Tetragonal ScKF4 from first principles

This crystal was built from LaAgF4 (P4/mmm; itself a constructed crystal) by replacing La by Sc, then replacing Ag by K.

We optimised the atoms and lattice with plane-wave r2SCAN in our DFT code, keeping the symmetry. We then ran the hybrid HSE06 (our DFT code) on the result. For comparison we relaxed it with PBEsol (our DFT code) and the machine-learned potential SevenNet-0.

Computing times, on virtual CPUs of a shared AMD EPYC server
Method | k-points | One run
r2SCAN (our DFT code) | 8×8×5 | 16 s on 1 CPU
PBEsol (our DFT code) | 8×8×5 | 12 s on 1 CPU
MS-PBEl (VASP) | 8×8×5 | not given
HSE06 (our DFT code) | 4×4×3 | 15 s on 1 CPU
DD-PBE0 (our DFT code) | 4×4×3 | 21 s on 1 CPU
HSE06+BSE (VASP) | 7×7×4 | not given
SevenNet-0 | n/a | under 1 s on 1 CPU
One run is the wall time to compute the 6-atom cell from scratch, at fixed geometry with those k-points, plus any analysis of its bands, orbitals and charges, which differs between methods. One run of DD-PBE0 (our DFT code) leaves out the run for its permittivity. The time of a method with +BSE in its name includes its semilocal bands and screening, but not the run whose gap it borrows.

A machine-learned potential finds that this structure, once disturbed, distorts and gains at least 102 meV per atom.

Tetragonal, P4/mmm (No. 123), with a = 3.617 Å, c = 6.165 Å
F 4i (0, 1/2, 0.307)
K 1a (0, 0, 0)
Sc 1d (1/2, 1/2, 1/2)

K has 8 F at 2.62 Å; Sc has 8 F at 2.16 Å.

Property | Method and value
Band gap (eV) | r2SCAN gives 5.71, HSE06 gives 7.55, PBEsol gives 5.11
Formation energy (eV/atom) | r2SCAN gives −3.800, PBEsol gives −3.520, SevenNet-0 gives −3.492
Volume per atom (Å³) | r2SCAN gives 13.44, PBEsol gives 13.32, SevenNet-0 gives 13.92
Mean static permittivity | r2SCAN gives 13.2, PBEsol gives 16.8
Bulk modulus (GPa) | PBEsol gives 80, SevenNet-0 gives 70
Long-wavelength refractive index | r2SCAN gives 1.53, PBEsol gives 1.58
Shear modulus (GPa) | PBEsol gives 38, SevenNet-0 gives 35
Debye temperature from elasticity (K) | PBEsol gives 475, SevenNet-0 gives 458

In r2SCAN the gap is indirect; the valence edge is mainly F p; the conduction edge is mainly Sc d. The hybrid DD-PBE0 in our DFT code disagrees on the band gap, giving 10.75 eV. Excitons were added by the Bethe-Salpeter equation (HSE06+BSE, in VASP), on r2SCAN bands moved rigidly to the gap of HSE06. In tests, such excitons' binding energies lay 10 to 90% above those of published calculations. The ions are held still. In a polar crystal their screening weakens the real binding, at times severalfold if it is well under 1 eV. The equation's k-mesh and limited bands can put its refractive index 5% off, or 10% near the absorption edge. HSE06's gap is often 1 to 3 eV too narrow in a wide-gap crystal, and about 1 eV in a thin film, which puts the excitons too low by as much, and an index up to 15% too high. In HSE06+BSE, the lowest direct exciton's binding energy is 2.39 eV, the lowest bright exciton's energy is 5.96 eV and the mean refractive index at 589 nm is 1.58. The binding energy counts from the smallest direct gap, and that exciton is dark or weak.

At 0 K, r2SCAN finds no imaginary vibration at the zone centre, though SevenNet-0 finds it unstable, with imaginary vibration in a supercell of 48 atoms (down to 147i cm⁻¹).